Relaxed structures from a DFT study of Bi on As's site at the Ga core of the 90° Shockley partial in GaAs (F-43m)

They can include metastable forms and reference structures, such as a clean host or a free molecule. Learned potentials proposed many of the starting structures, and made any amorphous part.

The defect in the dipole's cell (As287BiGa288, charge +3, net moment 1 μB), relaxed in r2SCAN:
576
Lattice="19.6274 -19.6999 0.0151 21.968 19.6999 -0.0305 0 0 16.0337" pbc="T T T"
As 20.432 -16.822 0.021
Ga 22.71 -15.974 0.025
As 15.679 -13.545 0.016
As 22.612 -13.523 0.016
Ga 17.995 -12.716 0.017
Ga 24.88 -12.643 0.011
As 10.98 -10.273 0.026
As 17.967 -10.257 0.009
As 24.869 -10.207 0.004
Ga 13.317 -9.453 0.005
Ga 20.282 -9.432 0.007
As 20.322 -6.973 -0.001
As 27.198 -6.964 -0.003
Ga 29.506 -6.185 0.016
Ga 8.636 -6.114 0.023
Ga 22.636 -6.141 -0.003
As 29.564 -3.731 0.008
As 8.616 -3.626 0.029
Ga 3.835 -2.866 0.026
Ga 1.123 0.425 0.031
As 35.446 2.818 0.007
As 7.567 3.028 0.003
Ga 23.462 3.717 -0.013
Ga 37.757 3.7 -0.006
As 30.595 6.097 0.031
As 16.669 6.15 -0.006
As 23.575 6.17 -0.007
Ga 32.934 6.938 0.003
Ga 18.977 6.973 -0.01
Ga 25.91 6.982 0
As 12.132 9.427 -0.012
As 19.013 9.424 -0.001
As 25.954 9.445 -0.001
Ga 14.432 10.216 0.023
Ga 21.316 10.259 -0.008
Ga 28.284 10.263 0.014
As 21.289 12.716 -0.009
As 28.279 12.739 0
Ga 16.696 13.466 -0.01
Ga 23.594 13.541 -0.009
As 23.497 16 -0.016
Ga 18.861 16.796 -0.017
As 3.485 -0.411 0.097
Ga 7.762 0.624 0.116
Ga 30.58 3.613 0.084
As 14.409 12.651 0.067
Ga 31.878 -3.012 0.215
As 32.436 -0.625 0.727
As 34.73 -0.62 1.743
As 28.785 -0.469 1.942
As 15.013 -0.409 1.943
Ga 24.318 0.435 1.923
As 16.985 -16.824 2.018
Ga 19.283 -15.984 2.025
As 19.166 -13.534 2.019
As 26.024 -13.446 2.011
Ga 14.469 -12.767 2.021
Ga 21.464 -12.704 2.019
As 14.468 -10.288 2.017
As 21.434 -10.251 2.009
As 28.298 -10.22 1.991
Ga 16.799 -9.452 2.016
Ga 30.613 -9.486 2
Ga 9.813 -9.424 2.034
Ga 23.729 -9.412 2.01
As 30.607 -7.064 2.005
As 16.845 -6.983 2.014
As 23.764 -6.964 2.001
As 9.834 -6.93 2.028
Ga 12.198 -6.162 1.992
Ga 19.178 -6.16 2.005
Ga 26.068 -6.155 1.998
As 5.066 -3.658 2.031
As 12.289 -3.696 1.956
As 19.305 -3.698 2.004
As 26.163 -3.702 1.991
Ga 35.113 -3.037 2.008
Ga 14.675 -2.864 1.975
Ga 21.641 -2.856 1.991
Ga 28.469 -2.924 2.008
As 21.96 -0.408 1.969
Ga 17.376 0.415 1.961
Ga 39.288 0.427 1.978
Ga 10.89 0.736 2.001
As 4.227 2.891 2.018
As 17.668 2.861 1.982
As 24.622 2.879 1.979
As 10.854 3.12 2.008
Ga 34.152 3.561 2.01
Ga 19.993 3.7 1.983
Ga 27 3.671 1.993
Ga 6.444 3.833 2.026
Ga 13.2 3.789 1.991
As 27.079 6.138 1.998
As 34.097 6.06 1.998
As 13.245 6.216 1.995
As 20.109 6.153 1.993
Ga 29.429 6.931 2.042
Ga 15.557 6.979 2.001
Ga 22.426 6.99 1.995
Ga 8.681 7.06 1.958
As 15.574 9.414 2.02
As 22.472 9.448 1.998
As 29.459 9.419 2.018
Ga 17.869 10.237 2.003
Ga 24.79 10.273 2
As 17.837 12.685 2.005
As 24.777 12.738 1.997
Ga 20.125 13.521 1.996
Ga 27.099 13.57 2.004
As 20.021 15.975 1.986
Ga 22.302 16.814 1.985
As 21.986 19.272 1.996
Ga 32.895 -6.294 2.114
Ga 7.398 -2.805 2.053
Ga 4.663 0.454 2.082
As 31.703 2.769 2.137
As 32.859 -3.867 2.239
As 7.116 -0.325 2.241
Ga 31.031 0.396 2.45
As 11.737 -0.438 3.909
As 38.089 -0.435 3.918
Ga 27.64 0.41 3.896
Ga 35.7 0.409 3.881
As 20.437 -16.824 4.028
Ga 22.715 -15.978 4.042
As 15.675 -13.557 4.021
As 22.609 -13.531 4.025
Ga 17.992 -12.726 4.02
Ga 24.885 -12.68 4.033
As 10.98 -10.284 4.033
As 17.97 -10.268 4.014
As 24.854 -10.243 4.016
Ga 13.312 -9.443 4.024
Ga 20.284 -9.439 4.012
Ga 27.149 -9.449 4.002
As 13.345 -6.962 4.018
As 20.327 -6.982 4.004
As 27.155 -7.021 4.002
Ga 29.468 -6.321 4.009
Ga 8.67 -6.052 4.037
Ga 15.687 -6.139 4.014
Ga 22.636 -6.143 4.003
As 29.461 -3.909 3.997
As 36.247 -3.768 4.031
As 15.787 -3.662 4.017
As 22.756 -3.69 3.993
Ga 3.813 -2.878 4.025
Ga 11.137 -2.862 3.957
Ga 18.161 -2.861 4.002
Ga 25.071 -2.864 3.99
As 3.492 -0.417 4.042
As 18.448 -0.41 3.999
As 25.337 -0.413 3.962
Ga 1.15 0.427 4.006
Ga 14.047 0.44 4.005
Ga 20.825 0.428 3.979
As 28.139 2.83 4.019
As 35.415 2.849 3.998
As 14.27 2.887 3.977
As 21.123 2.874 3.984
As 7.535 3.038 4.036
Ga 16.579 3.703 3.99
Ga 23.467 3.707 3.983
Ga 37.753 3.687 3.983
Ga 9.766 3.948 4.047
As 16.67 6.149 4.004
As 23.58 6.166 3.993
As 9.812 6.341 3.984
Ga 32.936 6.923 4.012
Ga 12.129 7.042 4
Ga 18.977 6.97 3.998
Ga 25.916 6.983 3.998
As 19.011 9.419 4.003
As 12.129 9.462 4.004
As 25.964 9.453 4.001
Ga 14.442 10.206 4.033
Ga 21.312 10.255 4.002
Ga 28.296 10.283 4.013
As 21.283 12.71 4
As 28.304 12.77 4.006
Ga 16.697 13.484 4.016
Ga 23.587 13.534 3.998
As 23.481 15.991 3.99
Ga 18.863 16.815 3.982
As 8.682 -3.533 4.05
Ga 30.564 3.604 4.133
As 30.589 6.088 4.074
As 14.428 12.63 4.076
Ga 31.672 -3.038 4.242
Ga 8.073 0.669 4.36
As 31.153 -0.636 4.769
Ga 10.281 0.661 5.484
As 28.848 -0.616 5.755
As 34.786 -0.484 5.929
Ga 39.261 0.414 5.931
As 10.915 2.986 5.944
As 16.96 -16.835 6.021
Ga 19.264 -15.998 6.029
As 19.155 -13.546 6.026
As 26.024 -13.468 6.046
Ga 14.509 -12.731 6.029
Ga 21.454 -12.714 6.028
As 14.491 -10.267 6.02
As 21.426 -10.261 6.019
As 28.294 -10.205 6.018
Ga 30.608 -9.464 6.028
Ga 9.815 -9.424 6.036
Ga 16.816 -9.44 6.016
Ga 23.719 -9.42 6.016
As 16.859 -6.977 6.005
As 23.752 -6.976 6.009
As 30.606 -7.039 6.035
As 9.829 -6.928 6.039
Ga 19.189 -6.156 6.005
Ga 26.055 -6.181 6.006
Ga 12.178 -6.108 6.024
As 5.011 -3.703 6.028
As 19.315 -3.698 5.993
As 26.125 -3.74 6.003
As 12.235 -3.613 6.028
Ga 28.427 -3.018 5.981
Ga 21.648 -2.856 5.996
Ga 35.089 -2.946 6.018
Ga 7.312 -2.829 6.041
Ga 14.641 -2.825 6.039
As 21.949 -0.408 5.98
Ga 17.343 0.426 6.03
Ga 24.281 0.446 5.977
As 4.214 2.891 6.039
As 17.68 2.867 5.996
As 24.6 2.888 5.995
Ga 20.006 3.7 5.992
Ga 26.964 3.698 5.994
Ga 34.233 3.677 6.041
Ga 13.202 3.768 5.971
As 34.152 6.138 6.015
As 13.248 6.199 5.991
As 20.113 6.153 6.001
As 27.066 6.157 6.01
Ga 15.554 6.979 6.011
Ga 22.43 6.982 5.999
Ga 29.413 6.96 6.05
Ga 8.672 7.074 6.005
As 15.575 9.414 6.035
As 22.468 9.438 6.004
As 29.452 9.438 6.026
Ga 17.873 10.229 6.008
Ga 24.785 10.255 6.006
As 17.848 12.672 6.008
As 24.758 12.716 6.003
Ga 20.127 13.53 6.002
Ga 27.074 13.536 6.005
As 20.021 15.987 5.991
Ga 22.304 16.823 5.994
As 21.995 19.282 5.971
Ga 32.904 -6.282 6.09
As 6.787 -0.404 6.142
As 14.94 -0.363 6.124
Ga 4.489 0.439 6.091
Ga 6.456 3.798 6.058
As 32.874 -3.851 6.171
As 31.904 2.818 6.152
Ga 32.556 0.439 6.46
As 10.238 -0.402 7.736
Ga 10.845 -2.826 7.943
As 25.491 -0.409 7.919
Ga 27.89 0.423 7.888
Ga 35.943 0.384 7.885
As 20.419 -16.826 8.038
Ga 22.695 -15.979 8.045
As 15.682 -13.554 8.033
As 22.607 -13.525 8.034
Ga 17.996 -12.721 8.032
Ga 24.876 -12.646 8.03
As 10.979 -10.272 8.044
As 17.971 -10.262 8.022
As 24.866 -10.208 8.021
Ga 13.315 -9.451 8.022
Ga 20.285 -9.434 8.022
Ga 27.162 -9.388 8.014
As 13.361 -6.974 8.001
As 20.327 -6.976 8.012
As 27.195 -6.952 8.016
Ga 15.706 -6.166 8.01
Ga 29.507 -6.184 8.032
Ga 8.602 -6.137 8.042
Ga 22.639 -6.138 8.012
As 36.24 -3.792 8.006
As 8.52 -3.665 8.049
As 15.832 -3.703 7.996
As 22.763 -3.68 8.002
As 29.566 -3.73 8.025
Ga 3.816 -2.871 8.044
Ga 18.192 -2.878 8.001
Ga 25.082 -2.849 8.001
As 18.525 -0.431 7.98
As 38.246 -0.44 7.974
Ga 1.107 0.419 8.047
Ga 20.851 0.431 7.979
As 35.445 2.815 8.023
As 7.614 2.916 8.026
As 21.129 2.877 7.999
As 28.173 2.86 7.977
As 14.313 3.025 8.003
Ga 23.466 3.716 8.001
Ga 37.757 3.693 8.011
Ga 9.848 3.825 7.962
Ga 16.632 3.753 8.001
As 30.594 6.097 8.048
As 9.826 6.248 7.981
As 16.695 6.186 8.014
As 23.574 6.168 8.009
Ga 32.934 6.938 8.02
Ga 12.127 7.012 7.996
Ga 18.998 6.994 8.008
Ga 25.908 6.976 8.016
As 12.132 9.434 8.004
As 19.021 9.439 8.016
As 25.946 9.437 8.016
Ga 14.432 10.22 8.04
Ga 21.321 10.265 8.009
Ga 28.274 10.251 8.031
As 21.287 12.719 8.008
As 28.253 12.72 8.018
Ga 16.697 13.469 8.007
Ga 23.59 13.539 8.009
As 23.484 15.995 8.003
Ga 18.864 16.797 8
As 3.454 -0.419 8.11
Ga 7.909 0.454 8.13
Ga 30.58 3.613 8.1
As 14.41 12.654 8.084
Ga 31.88 -3.011 8.232
Ga 13.943 0.633 8.172
As 32.438 -0.624 8.744
Ga 11.576 0.65 9.442
As 34.733 -0.62 9.761
As 12.246 -3.608 9.891
Ga 24.327 0.437 9.934
As 10.947 2.978 9.95
As 16.982 -16.827 10.038
Ga 19.278 -15.986 10.043
As 19.164 -13.536 10.037
As 26.025 -13.471 10.013
Ga 14.47 -12.774 10.034
Ga 21.46 -12.704 10.035
As 14.473 -10.297 10.023
As 21.433 -10.251 10.026
As 28.293 -10.212 10.005
Ga 16.803 -9.458 10.026
Ga 30.609 -9.483 10.015
Ga 23.726 -9.408 10.025
As 30.607 -7.062 10.022
As 16.853 -6.99 10.018
As 23.763 -6.96 10.018
As 9.831 -6.919 10.039
Ga 19.184 -6.163 10.016
Ga 12.181 -6.102 9.97
Ga 26.067 -6.149 10.018
As 19.315 -3.702 10.009
As 26.162 -3.697 10.01
Ga 35.115 -3.037 10.026
Ga 14.674 -2.855 9.975
Ga 21.648 -2.854 10.003
Ga 28.47 -2.923 10.025
As 28.782 -0.468 9.958
As 15.162 -0.42 10.009
As 21.973 -0.406 9.973
Ga 17.48 0.431 9.986
Ga 39.29 0.425 10.002
As 4.219 2.883 10.026
As 17.701 2.878 10.004
As 24.624 2.881 9.996
Ga 34.152 3.559 10.027
Ga 20.016 3.71 10.005
Ga 27.001 3.672 10.01
Ga 6.451 3.796 9.986
Ga 13.2 3.849 10.004
As 27.08 6.14 10.016
As 34.097 6.058 10.015
As 20.12 6.161 10.011
As 13.262 6.258 10.016
Ga 15.573 6.999 10.022
Ga 22.433 6.993 10.014
Ga 8.671 7.069 9.96
As 15.582 9.43 10.039
As 22.472 9.449 10.016
As 29.46 9.422 10.035
Ga 17.876 10.248 10.022
Ga 24.789 10.27 10.019
As 17.84 12.692 10.023
As 24.768 12.731 10.016
Ga 20.127 13.526 10.015
Ga 27.086 13.56 10.025
As 20.021 15.978 10.006
Ga 22.302 16.816 10.009
As 21.988 19.273 10.024
Ga 9.815 -9.416 10.051
Ga 32.895 -6.293 10.131
As 5.037 -3.675 10.053
Ga 7.351 -2.806 10.091
Ga 4.628 0.439 10.095
Ga 29.431 6.933 10.059
As 7.011 -0.347 10.232
As 31.702 2.769 10.154
As 32.86 -3.866 10.257
Ga 31.03 0.397 10.466
As 11.828 -0.403 11.667
Ga 11.183 -2.808 11.949
As 38.089 -0.434 11.94
Ga 27.638 0.41 11.914
Ga 35.7 0.409 11.899
Ga 9.797 3.91 11.948
As 20.435 -16.825 12.046
Ga 22.713 -15.98 12.046
As 15.674 -13.558 12.038
As 22.608 -13.532 12.04
Ga 17.992 -12.726 12.037
Ga 24.883 -12.68 12.025
As 10.981 -10.283 12.046
As 17.969 -10.268 12.031
As 24.853 -10.243 12.025
Ga 13.312 -9.442 12.016
Ga 20.283 -9.438 12.029
Ga 27.148 -9.447 12.018
As 13.348 -6.962 11.983
As 20.326 -6.981 12.022
As 27.154 -7.02 12.021
Ga 29.467 -6.32 12.026
Ga 15.695 -6.155 12.014
Ga 22.635 -6.141 12.02
As 29.46 -3.908 12.014
As 36.247 -3.767 12.05
As 15.806 -3.686 12.001
As 22.755 -3.687 12.011
Ga 18.178 -2.869 12.006
Ga 25.07 -2.861 12.01
As 18.523 -0.421 12.017
As 25.334 -0.41 11.982
Ga 1.152 0.426 12.041
Ga 14.101 0.428 12.014
Ga 20.874 0.43 11.998
As 28.139 2.831 12.038
As 35.415 2.849 12.016
As 14.285 2.889 11.973
As 21.134 2.878 12.009
As 7.539 3.047 12.014
Ga 16.584 3.705 12.007
Ga 23.475 3.711 12.004
Ga 37.753 3.687 12.002
As 16.678 6.152 12.021
As 23.586 6.17 12.013
As 9.823 6.315 11.955
Ga 32.936 6.924 12.028
Ga 18.983 6.973 12.015
Ga 25.92 6.987 12.017
Ga 12.129 7.054 12.012
As 19.014 9.422 12.021
As 12.127 9.472 12.023
As 25.968 9.457 12.019
Ga 21.315 10.257 12.021
Ga 28.301 10.289 12.031
As 21.285 12.712 12.019
As 28.313 12.778 12.022
Ga 16.697 13.485 12.035
Ga 23.588 13.535 12.019
As 23.483 15.991 12.015
Ga 18.863 16.816 12.002
Ga 8.68 -6.035 12.05
As 8.71 -3.511 12.054
Ga 3.814 -2.876 12.053
As 3.492 -0.416 12.078
Ga 30.564 3.605 12.15
As 30.589 6.09 12.091
Ga 14.442 10.209 12.051
As 14.428 12.633 12.094
Ga 31.671 -3.038 12.259
Ga 8.019 0.662 12.265
As 31.15 -0.635 12.786
Ga 10.303 0.766 13.116
As 28.845 -0.616 13.773
As 34.783 -0.484 13.946
As 10.905 3.02 13.901
As 16.962 -16.832 14.041
Ga 19.268 -15.995 14.047
As 19.155 -13.542 14.045
As 26.024 -13.444 14.046
Ga 14.507 -12.724 14.042
Ga 21.455 -12.712 14.043
As 14.487 -10.259 14.027
As 21.425 -10.259 14.037
As 28.301 -10.221 14.024
Ga 30.608 -9.463 14.047
Ga 16.814 -9.44 14.032
Ga 23.72 -9.423 14.03
As 16.855 -6.978 14.02
As 23.75 -6.977 14.026
As 9.842 -6.927 14.047
Ga 12.204 -6.151 14.001
Ga 19.185 -6.157 14.023
Ga 26.054 -6.183 14.025
As 5.046 -3.686 14.05
As 12.287 -3.68 13.989
As 19.314 -3.699 14.012
As 26.123 -3.741 14.022
Ga 28.425 -3.019 13.999
Ga 14.678 -2.877 14.027
Ga 21.648 -2.856 14.016
Ga 35.087 -2.945 14.036
As 21.957 -0.408 14.016
Ga 17.41 0.417 14.029
Ga 24.285 0.447 14.004
Ga 39.26 0.417 13.955
As 4.219 2.892 14.045
As 17.676 2.864 14.016
As 24.603 2.889 14.018
Ga 20.002 3.7 14.015
Ga 26.966 3.7 14.014
Ga 6.441 3.834 14.015
Ga 13.201 3.77 13.953
As 34.151 6.139 14.031
As 13.249 6.2 13.999
As 20.113 6.153 14.02
As 27.068 6.159 14.029
Ga 15.554 6.978 14.025
Ga 22.431 6.984 14.018
Ga 8.688 7.052 13.988
As 22.472 9.441 14.022
As 29.455 9.44 14.042
Ga 17.873 10.228 14.026
Ga 24.791 10.262 14.024
As 17.848 12.671 14.027
As 24.77 12.725 14.021
Ga 20.127 13.53 14.021
Ga 27.089 13.55 14.023
As 20.022 15.987 14.011
Ga 22.305 16.824 14.015
As 21.993 19.283 13.999
Ga 9.817 -9.422 14.051
As 30.605 -7.039 14.054
Ga 32.903 -6.282 14.108
Ga 7.37 -2.835 14.061
As 15.054 -0.424 14.061
Ga 4.528 0.441 14.113
Ga 34.233 3.678 14.058
Ga 29.414 6.962 14.068
As 15.576 9.413 14.052
As 32.872 -3.851 14.188
As 6.87 -0.39 14.153
As 31.904 2.819 14.169
Ga 32.554 0.44 14.476
Bi 11.104 -0.308 15.613
As 25.49 -0.411 15.944
Ga 27.89 0.422 15.908
Ga 35.938 0.386 15.902
Ga 9.835 3.833 15.939
Ga 27.171 -9.404 16.026
As 13.361 -6.982 16.018
Ga 15.706 -6.172 16.032
As 36.238 -3.794 16.023
As 15.834 -3.71 16.022
As 22.759 -3.682 16.024
Ga 11.029 -2.973 16.002
Ga 18.191 -2.88 16.022
Ga 25.079 -2.851 16.02
As 18.513 -0.432 16.02
As 38.238 -0.441 15.991
Ga 20.84 0.428 16.012
Ga 13.885 0.517 15.989
As 14.233 2.936 15.996
As 21.124 2.875 16.019
As 28.174 2.859 15.995
Ga 16.569 3.705 16.016
As 9.826 6.254 15.989
Ga 12.133 7.004 16.007
